Relaxed structures from a DFT study of these cases:
- dichlorobis(cyclopentadienyl)hafnium adsorbed on a full inhibitor layer of (dimethylamino)trimethylsilane (bound by SiMe3(NMe2) + H* → SiC3H9* + C2H7N; 2.5 per nm²) on amorphous HfO2 with 6.7 OH per nm²
- the reaction O-H* + HfCp2Cl2 → O-Hf(C5H5)2Cl* + HCl (HfCp2Cl2 = dichlorobis(cyclopentadienyl)hafnium) at a full inhibitor layer of (dimethylamino)trimethylsilane (bound by SiMe3(NMe2) + H* → SiC3H9* + C2H7N; 2.5 per nm²) on amorphous HfO2 with 6.7 OH per nm²
- the reaction O-H* + HfCp2Cl2 → O-Hf(C5H5)Cl2* + CpH (HfCp2Cl2 = dichlorobis(cyclopentadienyl)hafnium) at a full inhibitor layer of (dimethylamino)trimethylsilane (bound by SiMe3(NMe2) + H* → SiC3H9* + C2H7N; 2.5 per nm²) on amorphous HfO2 with 6.7 OH per nm²
- the reaction O-[C3H9Si]* + HfCp2Cl2 → O-Hf(C5H5)2Cl* + [C3H9Si]Cl (HfCp2Cl2 = dichlorobis(cyclopentadienyl)hafnium) at a full inhibitor layer of (dimethylamino)trimethylsilane (bound by SiMe3(NMe2) + H* → SiC3H9* + C2H7N; 2.5 per nm²) on amorphous HfO2 with 6.7 OH per nm²
- dichlorobis(cyclopentadienyl)hafnium adsorbed on a full inhibitor layer of (dimethylamino)trimethylsilane (bound by SiMe3(NMe2) + H* → SiC3H9* + C2H7N; 2.5 per nm²), less one molecule per cell, on amorphous HfO2 with 6.7 OH per nm²
- the reaction O-H* + HfCp2Cl2 → O-Hf(C5H5)2Cl* + HCl (HfCp2Cl2 = dichlorobis(cyclopentadienyl)hafnium) at a full inhibitor layer of (dimethylamino)trimethylsilane (bound by SiMe3(NMe2) + H* → SiC3H9* + C2H7N; 2.5 per nm²), less one molecule per cell, on amorphous HfO2 with 6.7 OH per nm²
- the reaction O-H* + HfCp2Cl2 → O-Hf(C5H5)Cl2* + CpH (HfCp2Cl2 = dichlorobis(cyclopentadienyl)hafnium) at a full inhibitor layer of (dimethylamino)trimethylsilane (bound by SiMe3(NMe2) + H* → SiC3H9* + C2H7N; 2.5 per nm²), less one molecule per cell, on amorphous HfO2 with 6.7 OH per nm²
- the reaction O-[C3H9Si]* + HfCp2Cl2 → O-Hf(C5H5)2Cl* + [C3H9Si]Cl (HfCp2Cl2 = dichlorobis(cyclopentadienyl)hafnium) at a full inhibitor layer of (dimethylamino)trimethylsilane (bound by SiMe3(NMe2) + H* → SiC3H9* + C2H7N; 2.5 per nm²), less one molecule per cell, on amorphous HfO2 with 6.7 OH per nm²

They can include metastable forms and reference structures, such as a clean host or a free molecule. Learned potentials proposed many of the starting structures, and made any amorphous part.

A slab (C19Cl2H48Hf29O63Si3), relaxed in r2SCAN+rVV10 with the first 49 atoms held:
164
Lattice="11.0452 0 0 -0.3012 10.8186 0 0 0 32.5" pbc="T T F"
H 3.936 6.808 6
O 4.147 7.473 6.655
H 0.503 1.544 7.021
H 2.618 3.776 7.005
O 1.034 0.885 7.479
O 1.971 3.436 7.627
H 6.892 8.544 7.691
O 1.544 9.102 7.869
O 9.528 8.735 8.066
Hf 3.057 7.979 8.209
H 4.377 10.627 8.22
O 2.018 6.307 8.3
O 4.565 9.685 8.312
O 6.901 8.257 8.61
Hf -0.088 9.996 8.559
O 10.165 4.413 8.75
Hf 2.333 1.742 8.914
O 4.261 1.958 8.916
Hf 1.026 4.792 8.981
H 6.879 6.044 8.958
O 9.872 0.572 9.287
O 6.962 5.309 9.578
O 7.571 2.533 9.751
Hf 8.725 8.243 9.782
O 1.72 0.124 9.932
Hf 5.617 9.168 10.042
O 1.548 3.061 10.13
Hf 8.717 4.309 10.109
O 3.958 7.954 10.117
Hf 5.618 2.347 10.356
O 9.403 6.454 10.389
O 10.53 9.066 10.431
O 5.564 0.263 10.567
Hf 8.797 1.012 10.78
O 7.66 9.826 10.836
O 0.983 5.385 10.872
O 5.046 4.194 10.951
O 6.887 7.56 10.973
O 9.74 2.813 11.216
Hf 6.206 5.764 11.69
O 1.466 8.172 11.661
Hf 0.733 10.249 11.7
Hf -0.152 6.857 11.828
Hf 0.517 3.438 11.92
O 7.726 4.499 11.956
O 4.279 2.079 12.061
O 6.846 1.814 12.203
Hf 3.387 7.977 12.179
O 5.192 9.052 12.168
O 9.966 0.187 12.261
O 4.171 6.125 12.345
O 0.999 1.495 12.353
Hf 5.182 0.306 12.641
O 10.28 5.044 12.591
O 2.783 10.192 12.569
Hf 4.033 3.953 12.806
O 9.402 8.108 12.816
Hf 7.373 8.674 12.765
O 2.062 4.026 13.153
O 6.749 6.876 13.471
O 6.719 10.457 13.497
Hf 7.475 3.158 13.58
O 5.8 4.326 13.593
O 0.437 9.916 13.731
O 0.403 6.868 13.909
Hf 10.774 1.072 13.991
O -0.064 3.16 14.197
O 8.844 1.754 14.316
O 3.003 8.104 14.251
O 4.499 0.016 14.548
Hf 10.249 5.152 14.576
O 3.846 2.788 14.786
O 8.298 4.703 14.844
Hf 10.145 8.618 14.76
Hf 2.248 10.077 14.75
O 6.469 1.891 14.923
H 5.695 4.974 14.912
O 7.901 8.739 14.908
O 1.538 1.24 15.081
Hf 1.866 3.342 15.102
Hf 7.875 0.172 15.167
O 3.206 5.23 15.159
Hf 7.497 6.648 15.403
Hf 1.895 6.821 15.38
O 9.591 10.533 15.382
O 9.527 6.84 15.61
O 0.761 5.027 15.824
O 5.803 5.408 15.836
Hf 4.816 1.469 15.908
O 0.985 8.644 15.855
O 3.374 -0.001 16.667
O 6.592 0.25 16.826
Hf 4.177 4.894 16.928
O 2.59 3.425 17.155
O 2.91 6.61 17.237
H 0.095 1.481 17.333
O 7.127 7.168 17.27
H 2.761 0.064 17.406
O 5.161 3.004 17.377
H 10.477 3.13 17.467
H 6.092 3.131 17.596
H 4.972 8.554 17.592
H 8.453 8.956 17.721
H 6.368 6.827 17.758
C 0.022 2.363 17.977
H 2.88 7.182 18.009
Si 6.475 10.36 18.327
H 8.933 10.579 18.291
C 8.231 9.751 18.431
Si 1.705 2.983 18.495
C 5.097 9.122 18.515
H 8.102 5.175 18.593
O 5.006 5.569 18.646
H 7.559 3.498 18.711
H 4.157 9.645 18.703
H 10.518 2.065 18.877
H 3.655 1.564 19.082
H 0.915 5.249 19.129
H 2.142 0.651 19.272
C 7.623 4.445 19.252
H 5.278 8.421 19.329
Cl 0.97 8.789 19.257
C 2.616 1.626 19.41
H 8.419 9.346 19.427
H 5.723 1.461 19.554
C 1.526 4.475 19.6
C 6.601 0.825 19.677
H 7.478 1.474 19.74
H 2.497 4.91 19.855
Si 6.004 5.163 19.883
H 9.558 7.418 19.967
H 8.295 4.265 20.098
H 7.017 7.395 20.262
H 2.613 1.813 20.487
H 4.668 3.148 20.5
H 1.047 4.155 20.531
H 3.39 7.452 20.494
H 6.503 0.318 20.644
C 6.493 6.664 20.882
H 3.565 10.107 20.861
C 5.121 3.983 21.036
C 9.773 7.528 21.018
H 0.048 5.784 21.426
H 5.64 7.158 21.352
C 3.141 7.985 21.399
H 4.323 4.504 21.573
C 3.242 9.385 21.595
H 8.734 9.418 21.559
H 7.18 6.364 21.679
Hf 0.787 8.81 21.658
H 5.807 3.57 21.78
C 10.595 6.669 21.788
C 9.338 8.575 21.851
Cl 0.475 0.3 21.968
C 2.623 7.413 22.578
H 2.429 6.363 22.738
C 2.803 9.673 22.903
C 10.631 7.173 23.112
C 9.874 8.361 23.147
H 2.731 10.655 23.342
C 2.398 8.464 23.511
H 0.116 6.733 23.942
H 9.736 9.008 24
H 2.011 8.356 24.513

A slab (C19Cl2H48Hf29O63Si3), relaxed in r2SCAN+rVV10 with the first 49 atoms held:
164
Lattice="11.0452 0 0 -0.3012 10.8186 0 0 0 32.5" pbc="T T F"
H 3.936 6.808 6
O 4.147 7.473 6.655
H 0.503 1.544 7.021
H 2.618 3.776 7.005
O 1.034 0.885 7.479
O 1.971 3.436 7.627
H 6.892 8.544 7.691
O 1.544 9.102 7.869
O 9.528 8.735 8.066
Hf 3.057 7.979 8.209
H 4.377 10.627 8.22
O 2.018 6.307 8.3
O 4.565 9.685 8.312
O 6.901 8.257 8.61
Hf -0.088 9.996 8.559
O 10.165 4.413 8.75
Hf 2.333 1.742 8.914
O 4.261 1.958 8.916
Hf 1.026 4.792 8.981
H 6.879 6.044 8.958
O 9.872 0.572 9.287
O 6.962 5.309 9.578
O 7.571 2.533 9.751
Hf 8.725 8.243 9.782
O 1.72 0.124 9.932
Hf 5.617 9.168 10.042
O 1.548 3.061 10.13
Hf 8.717 4.309 10.109
O 3.958 7.954 10.117
Hf 5.618 2.347 10.356
O 9.403 6.454 10.389
O 10.53 9.066 10.431
O 5.564 0.263 10.567
Hf 8.797 1.012 10.78
O 7.66 9.826 10.836
O 0.983 5.385 10.872
O 5.046 4.194 10.951
O 6.887 7.56 10.973
O 9.74 2.813 11.216
Hf 6.206 5.764 11.69
O 1.466 8.172 11.661
Hf 0.733 10.249 11.7
Hf -0.152 6.857 11.828
Hf 0.517 3.438 11.92
O 7.726 4.499 11.956
O 4.279 2.079 12.061
O 6.846 1.814 12.203
Hf 3.387 7.977 12.179
O 5.192 9.052 12.168
O 9.962 0.183 12.265
O 0.995 1.493 12.349
O 4.175 6.125 12.347
Hf 5.172 0.303 12.641
O 10.286 5.046 12.596
O 2.785 10.192 12.565
Hf 4.039 3.954 12.808
O 9.403 8.104 12.802
Hf 7.378 8.693 12.755
O 2.069 4.02 13.15
O 6.74 6.891 13.47
O 6.705 10.462 13.499
Hf 7.485 3.148 13.582
O 5.808 4.318 13.591
O 0.438 9.913 13.733
O 0.385 6.88 13.923
Hf 10.777 1.069 13.993
O -0.064 3.161 14.198
O 2.994 8.106 14.248
O 8.848 1.744 14.316
O 4.488 0.032 14.55
Hf 10.238 5.158 14.581
O 3.861 2.799 14.816
O 8.294 4.697 14.835
Hf 10.138 8.612 14.755
Hf 2.246 10.08 14.762
O 6.481 1.891 14.945
H 5.746 4.888 14.93
O 7.928 8.759 14.869
O 1.551 1.242 15.07
Hf 1.869 3.343 15.096
O 3.216 5.246 15.148
Hf 7.885 0.156 15.172
Hf 7.454 6.663 15.377
Hf 1.894 6.828 15.387
O 9.605 10.534 15.397
O 9.488 6.841 15.625
O 0.759 5.033 15.819
Hf 4.831 1.462 15.924
O 5.847 5.328 15.854
O 0.984 8.646 15.871
O 3.088 10.803 16.681
O 6.637 0.224 16.847
Hf 4.18 4.889 16.912
O 2.57 3.447 17.139
O 6.827 7.441 17.077
H 10.519 2.802 17.203
O 2.904 6.601 17.24
H 0.244 1.211 17.364
O 5.121 2.983 17.422
H 2.54 10.779 17.472
H 6.164 6.998 17.623
H 6.035 3.078 17.713
C 0.067 2.165 17.868
H 8.367 8.821 17.882
H 2.902 7.155 18.027
H 7.653 3.971 18.104
H 9.071 10.429 18.185
H 4.928 8.693 18.255
Si 1.642 2.994 18.44
Si 6.607 10.514 18.41
H 8.268 5.558 18.508
C 8.295 9.72 18.492
O 5.028 5.647 18.59
H 10.49 1.973 18.75
H 0.65 5.231 18.804
C 7.751 4.687 18.925
H 3.652 1.697 19.047
C 5.151 9.496 18.957
H 4.272 10.14 19.031
H 7.821 1.851 19.27
C 1.213 4.518 19.412
C 7.006 1.176 19.545
C 2.658 1.822 19.483
H 8.506 9.437 19.528
H 2.208 0.831 19.57
H 6.078 1.747 19.569
Cl 1.494 8.92 19.61
H 8.412 4.235 19.671
Si 6.156 5.293 19.726
H 2.118 5.013 19.773
H 5.312 9.072 19.949
H 7.126 7.556 20.041
H 0.611 4.245 20.284
H 10.351 10.709 20.296
H 2.816 2.198 20.496
H 4.912 3.256 20.457
H 7.195 0.835 20.569
C 6.68 6.805 20.697
C 5.417 4.087 20.949
H 3.336 6.862 20.952
H 0.73 6.283 21.22
H 5.854 7.268 21.241
C 10.557 10.611 21.35
H 7.435 6.506 21.432
H 6.169 3.667 21.621
H 4.673 4.604 21.564
H 1.178 1.492 21.763
C 2.74 7.021 21.839
H 9.451 8.747 21.881
C 1.358 6.72 21.979
Hf 1.501 9.205 22.009
C 0.636 0.632 22.119
C 10.098 9.558 22.182
Cl 3.426 10.615 22.252
C 3.176 7.618 23.035
H 4.165 7.999 23.228
C 0.951 7.127 23.262
C 0.68 0.119 23.441
C 10.615 9.785 23.485
H -0.041 7.019 23.668
C 2.067 7.718 23.911
H 1.247 0.533 24.26
H 10.433 9.178 24.357
H 2.079 8.143 24.904

A slab (C19Cl2H48Hf29O63Si3), relaxed in r2SCAN+rVV10 with the first 49 atoms held:
164
Lattice="11.0452 0 0 -0.3012 10.8186 0 0 0 32.5" pbc="T T F"
H 3.936 6.808 6
O 4.147 7.473 6.655
H 0.503 1.544 7.021
H 2.618 3.776 7.005
O 1.034 0.885 7.479
O 1.971 3.436 7.627
H 6.892 8.544 7.691
O 1.544 9.102 7.869
O 9.528 8.735 8.066
Hf 3.057 7.979 8.209
H 4.377 10.627 8.22
O 2.018 6.307 8.3
O 4.565 9.685 8.312
O 6.901 8.257 8.61
Hf -0.088 9.996 8.559
O 10.165 4.413 8.75
Hf 2.333 1.742 8.914
O 4.261 1.958 8.916
Hf 1.026 4.792 8.981
H 6.879 6.044 8.958
O 9.872 0.572 9.287
O 6.962 5.309 9.578
O 7.571 2.533 9.751
Hf 8.725 8.243 9.782
O 1.72 0.124 9.932
Hf 5.617 9.168 10.042
O 1.548 3.061 10.13
Hf 8.717 4.309 10.109
O 3.958 7.954 10.117
Hf 5.618 2.347 10.356
O 9.403 6.454 10.389
O 10.53 9.066 10.431
O 5.564 0.263 10.567
Hf 8.797 1.012 10.78
O 7.66 9.826 10.836
O 0.983 5.385 10.872
O 5.046 4.194 10.951
O 6.887 7.56 10.973
O 9.74 2.813 11.216
Hf 6.206 5.764 11.69
O 1.466 8.172 11.661
Hf 0.733 10.249 11.7
Hf -0.152 6.857 11.828
Hf 0.517 3.438 11.92
O 7.726 4.499 11.956
O 4.279 2.079 12.061
O 6.846 1.814 12.203
Hf 3.387 7.977 12.179
O 5.192 9.052 12.168
O 9.965 0.186 12.263
O 4.172 6.124 12.345
O 0.998 1.494 12.352
Hf 5.178 0.305 12.639
O 10.284 5.044 12.594
O 2.783 10.19 12.565
Hf 4.034 3.954 12.808
O 9.403 8.105 12.809
Hf 7.376 8.683 12.76
O 2.065 4.021 13.154
O 6.744 6.884 13.47
O 6.713 10.46 13.496
Hf 7.48 3.154 13.58
O 5.804 4.322 13.59
O 0.438 9.915 13.733
O 0.395 6.873 13.916
Hf 10.778 1.071 13.994
O -0.063 3.161 14.203
O 8.847 1.75 14.312
O 3 8.105 14.251
O 4.492 0.026 14.544
Hf 10.246 5.155 14.579
O 3.855 2.797 14.808
O 8.298 4.701 14.839
Hf 10.142 8.615 14.756
Hf 2.248 10.077 14.756
O 6.476 1.893 14.932
H 5.722 4.927 14.918
O 7.916 8.75 14.886
O 1.545 1.242 15.08
Hf 1.867 3.343 15.106
Hf 7.881 0.166 15.165
O 3.212 5.236 15.156
Hf 7.477 6.653 15.389
Hf 1.897 6.822 15.387
O 9.598 10.534 15.388
O 9.509 6.841 15.619
O 0.76 5.033 15.824
O 5.828 5.361 15.843
Hf 4.825 1.462 15.914
O 0.984 8.642 15.864
O 3.09 10.796 16.67
O 6.599 0.238 16.823
Hf 4.183 4.884 16.921
O 2.575 3.438 17.157
O 2.918 6.601 17.24
O 6.986 7.312 17.181
H 0.128 1.427 17.352
O 5.124 2.977 17.413
H 10.493 3.07 17.447
H 2.524 10.802 17.448
H 6.034 3.073 17.717
H 6.265 6.921 17.69
H 4.84 8.698 17.721
H 8.464 8.978 17.688
C 0.04 2.319 17.979
H 2.88 7.171 18.016
H 7.653 3.711 18.215
Si 6.51 10.395 18.34
C 8.25 9.739 18.436
H 8.982 10.55 18.362
Si 1.713 2.965 18.499
H 8.241 5.336 18.49
O 5.05 5.595 18.61
C 5.107 9.209 18.646
H 10.524 2.035 18.876
H 3.668 1.536 19.017
C 7.731 4.496 18.973
H 4.223 9.755 18.987
H 0.913 5.23 19.16
H 2.165 0.66 19.362
C 2.657 1.634 19.416
H 5.357 8.455 19.393
Cl 1.366 8.77 19.381
H 8.384 9.268 19.411
H 7.505 1.673 19.508
C 6.716 0.926 19.631
H 5.757 1.443 19.632
C 1.515 4.442 19.619
H 8.392 4.112 19.757
Si 6.15 5.168 19.752
H 9.84 7.595 19.834
H 2.489 4.865 19.888
H 7.209 7.378 20.101
H 4.768 3.202 20.42
H 2.745 1.872 20.478
H 1.033 4.11 20.544
H 3.533 6.996 20.46
H 6.843 0.482 20.625
C 6.737 6.635 20.746
C 5.343 3.969 20.939
C 9.965 7.654 20.904
H 5.937 7.118 21.31
H 4.08 9.474 21.321
H 10.881 5.688 21.389
C 3.302 7.39 21.439
H 9.26 9.707 21.385
H 7.491 6.302 21.466
H 6.075 3.466 21.576
H 4.655 4.515 21.593
C 10.533 6.652 21.723
C 9.654 8.76 21.717
Hf 1.099 8.537 21.77
C 3.604 8.696 21.898
Cl 1.245 0.051 22.342
H 2.26 5.694 22.426
C 2.625 6.709 22.471
C 10.534 7.13 23.059
C 10.002 8.435 23.053
C 3.138 8.811 23.224
C 2.516 7.595 23.58
H 3.194 9.695 23.838
H -0.16 6.589 23.924
H 9.905 9.09 23.905
H 2.066 7.37 24.534

A slab (C9H38Hf28O63Si3), relaxed in r2SCAN+rVV10 with the first 49 atoms held:
141
Lattice="11.0452 0 0 -0.3012 10.8186 0 0 0 30" pbc="T T F"
H 3.936 6.808 6
O 4.147 7.473 6.655
H 0.503 1.544 7.021
H 2.618 3.776 7.005
O 1.034 0.885 7.479
O 1.971 3.436 7.627
H 6.892 8.544 7.691
O 1.544 9.102 7.87
O 9.528 8.735 8.066
Hf 3.057 7.979 8.209
H 4.377 10.627 8.22
O 2.018 6.307 8.3
O 4.565 9.685 8.312
O 6.901 8.257 8.61
Hf -0.088 9.996 8.559
O 10.165 4.413 8.75
Hf 2.333 1.742 8.914
O 4.261 1.958 8.916
Hf 1.026 4.792 8.981
H 6.879 6.044 8.958
O 9.872 0.572 9.287
O 6.962 5.309 9.578
O 7.571 2.533 9.751
Hf 8.725 8.243 9.782
O 1.72 0.124 9.932
Hf 5.617 9.168 10.042
O 1.548 3.061 10.13
Hf 8.717 4.309 10.109
O 3.958 7.954 10.117
Hf 5.618 2.347 10.356
O 9.403 6.454 10.389
O 10.53 9.066 10.431
O 5.564 0.263 10.567
Hf 8.797 1.012 10.78
O 7.66 9.826 10.836
O 0.983 5.385 10.872
O 5.046 4.194 10.951
O 6.887 7.56 10.973
O 9.74 2.813 11.216
Hf 6.206 5.764 11.69
O 1.466 8.172 11.661
Hf 0.733 10.249 11.7
Hf -0.152 6.857 11.828
Hf 0.517 3.438 11.92
O 7.726 4.499 11.956
O 4.279 2.079 12.061
O 6.846 1.814 12.203
Hf 3.387 7.977 12.179
O 5.192 9.052 12.168
O 9.96 0.182 12.265
O 0.992 1.492 12.349
O 4.171 6.122 12.345
Hf 5.177 0.305 12.641
O 10.287 5.045 12.594
O 2.783 10.194 12.566
Hf 4.036 3.958 12.809
O 9.402 8.102 12.804
Hf 7.377 8.691 12.757
O 2.067 4.005 13.153
O 6.737 6.889 13.469
O 6.709 10.462 13.498
Hf 7.489 3.146 13.581
O 5.808 4.312 13.584
O 0.437 9.913 13.733
O 0.391 6.881 13.919
Hf 10.776 1.069 13.994
O -0.067 3.162 14.204
O 2.997 8.108 14.246
O 8.849 1.74 14.313
O 4.494 0.021 14.55
Hf 10.241 5.16 14.579
O 3.862 2.805 14.849
O 8.298 4.696 14.829
Hf 10.138 8.611 14.755
Hf 2.246 10.083 14.757
O 6.483 1.889 14.938
H 5.75 4.877 14.92
O 7.926 8.757 14.872
O 1.544 1.241 15.078
Hf 1.861 3.344 15.108
O 3.212 5.234 15.134
Hf 7.886 0.154 15.173
Hf 7.456 6.651 15.379
Hf 1.902 6.827 15.385
O 9.606 10.532 15.398
O 9.492 6.839 15.621
O 0.762 5.046 15.817
O 5.85 5.309 15.847
Hf 4.841 1.453 15.927
O 0.988 8.645 15.871
O 3.375 0.002 16.677
O 6.618 0.218 16.838
Hf 4.181 4.853 16.897
O 6.855 7.401 17.096
H -0.046 1.648 17.244
O 2.527 3.454 17.165
O 2.946 6.597 17.218
H 2.756 0.136 17.399
H 10.36 3.307 17.37
O 5.084 2.943 17.45
H 6.193 6.956 17.641
H 5.968 3.025 17.825
C 10.923 2.528 17.891
H 4.807 8.75 17.856
H 8.391 8.852 17.893
H 3.066 7.14 18.001
H 7.613 3.799 18.193
H 8.977 10.501 18.236
Si 6.519 10.431 18.386
Si 1.557 3.108 18.475
H 8.211 5.413 18.498
C 8.245 9.735 18.514
O 5.034 5.617 18.561
H 10.332 2.233 18.766
C 5.072 9.314 18.75
H 0.921 5.44 18.939
C 7.7 4.566 18.968
H 4.21 9.921 19.041
H 1.904 0.742 19.203
H 3.418 1.662 19.286
H 7.565 1.749 19.448
C 2.34 1.713 19.457
C 1.403 4.645 19.513
C 6.76 1.026 19.607
H 5.811 1.561 19.585
H 5.281 8.612 19.557
H 8.459 9.454 19.55
H 8.366 4.171 19.74
Si 6.108 5.219 19.736
H 2.382 5.008 19.84
H 7.148 7.441 20.118
H 4.729 3.241 20.375
H 0.804 4.455 20.407
H 2.185 1.852 20.53
H 6.879 0.629 20.62
C 6.643 6.699 20.74
C 5.285 4.014 20.906
H 5.806 7.181 21.25
H 4.572 4.554 21.537
H 7.351 6.375 21.508
H 6.002 3.519 21.565

A slab (C19ClH47Hf29O63Si3), relaxed in r2SCAN+rVV10 with the first 49 atoms held:
162
Lattice="11.0452 0 0 -0.3012 10.8186 0 0 0 32.5" pbc="T T F"
H 3.936 6.808 6
O 4.147 7.473 6.655
H 0.503 1.544 7.021
H 2.618 3.776 7.005
O 1.034 0.885 7.479
O 1.971 3.436 7.627
H 6.892 8.544 7.691
O 1.544 9.102 7.869
O 9.528 8.735 8.066
Hf 3.057 7.979 8.209
H 4.377 10.627 8.22
O 2.018 6.307 8.3
O 4.565 9.685 8.312
O 6.901 8.257 8.61
Hf -0.088 9.996 8.559
O 10.165 4.413 8.75
Hf 2.333 1.742 8.914
O 4.261 1.958 8.916
Hf 1.026 4.792 8.981
H 6.879 6.044 8.958
O 9.872 0.572 9.287
O 6.962 5.309 9.578
O 7.571 2.533 9.751
Hf 8.725 8.243 9.782
O 1.72 0.124 9.932
Hf 5.617 9.168 10.042
O 1.548 3.061 10.13
Hf 8.717 4.309 10.109
O 3.958 7.954 10.117
Hf 5.618 2.347 10.356
O 9.403 6.454 10.389
O 10.53 9.066 10.431
O 5.564 0.263 10.567
Hf 8.797 1.012 10.78
O 7.66 9.826 10.836
O 0.983 5.385 10.872
O 5.046 4.194 10.951
O 6.887 7.56 10.973
O 9.74 2.813 11.216
Hf 6.206 5.764 11.69
O 1.466 8.172 11.661
Hf 0.733 10.249 11.7
Hf -0.152 6.857 11.828
Hf 0.517 3.438 11.92
O 7.726 4.499 11.956
O 4.279 2.079 12.061
O 6.846 1.814 12.203
Hf 3.387 7.977 12.179
O 5.192 9.052 12.168
O 9.977 0.177 12.251
O 1.002 1.506 12.364
O 4.144 6.124 12.376
Hf 5.176 0.313 12.632
O 10.302 5.04 12.619
O 2.782 10.186 12.557
Hf 4.035 3.936 12.783
O 9.387 8.111 12.763
Hf 7.354 8.697 12.767
O 2.07 4.089 13.23
O 6.729 6.892 13.48
O 6.639 10.46 13.534
Hf 7.444 3.172 13.609
O 5.79 4.359 13.559
O 0.438 9.899 13.745
O 0.364 6.919 13.914
Hf 10.734 1.045 13.985
O -0.079 3.122 14.242
O 2.992 8.152 14.239
O 8.807 1.708 14.274
O 4.374 0.306 14.487
Hf 10.283 5.151 14.596
Hf 10.071 8.595 14.718
Hf 2.274 10.135 14.737
O 3.85 3.034 14.809
O 8.339 4.643 14.827
O 7.947 8.789 14.816
O 6.442 1.973 14.994
O 1.554 1.191 15.067
Hf 1.859 3.214 15.144
Hf 7.857 0.15 15.184
H 5.631 4.757 15.27
Hf 7.363 6.57 15.389
Hf 1.873 6.964 15.41
O 9.594 10.538 15.398
O 9.449 6.823 15.582
O 0.961 5.04 15.697
Hf 4.786 1.614 15.988
O 0.989 8.646 15.95
O 5.867 5.246 16.086
O 3.318 6.188 16.468
O 3.247 10.757 16.655
O 6.621 0.262 16.841
O 6.665 7.652 16.873
O 2.664 3.061 17.127
H 0.049 0.946 17.293
H 9.021 1.949 17.301
H 8.106 4.891 17.443
H 3.062 10.424 17.54
O 5.214 2.984 17.576
H 6.162 3.171 17.612
H 10.72 3.559 17.607
H 6.179 7.173 17.561
Hf 4.21 4.932 17.676
H 1.44 0.011 17.768
H 3.763 7.88 17.926
H 9.142 9.908 17.883
C 0.824 0.857 18.054
H 8.716 6.446 18.051
C 8.439 1.919 18.231
Si 7.381 0.379 18.327
H 7.906 2.865 18.302
C 8.417 5.437 18.341
H 7.811 8.833 18.329
Si 1.704 2.474 18.384
C 0.31 3.689 18.488
H 0.685 4.708 18.486
C 8.279 9.792 18.548
H 9.3 4.925 18.713
H 1.38 8.844 18.71
O 5.656 5.715 18.779
C 3.53 8.268 18.906
H 0.321 0.597 18.993
H 9.166 1.917 19.046
O 2.956 5.373 19.166
C 2.27 8.775 19.322
H 10.716 3.528 19.356
H 5.527 1.41 19.551
Si 7.053 5.505 19.623
H 8.663 9.795 19.573
H 5.113 10.469 19.593
C 6.103 0.492 19.656
H 10.719 6.055 19.681
H 3.385 1.356 19.792
C 2.727 2.219 19.919
H 5.413 7.947 20.023
C 4.399 8.305 20.007
H 6.52 3.106 20.134
H 3.326 3.081 20.215
H 7.619 7.853 20.305
C 6.994 3.943 20.645
C 0.173 6.117 20.634
Hf 2.618 6.635 20.614
H 6.548 0.485 20.654
C 2.407 9.201 20.672
H 2.062 1.974 20.754
C 7.488 6.889 20.797
H 8.006 3.635 20.925
H 0.913 4.041 21.018
H -0.127 8.248 21.148
C 3.704 8.886 21.101
H 8.452 6.627 21.249
C 0.797 5.059 21.349
H 1.638 9.653 21.277
C 0.275 7.284 21.418
H 6.43 4.128 21.56
H 6.761 6.99 21.604
Cl 4.333 5.844 22.129
H 4.106 9.043 22.091
C 1.298 5.588 22.55
C 0.993 6.969 22.591
H 1.863 5.047 23.291
H 1.268 7.655 23.377
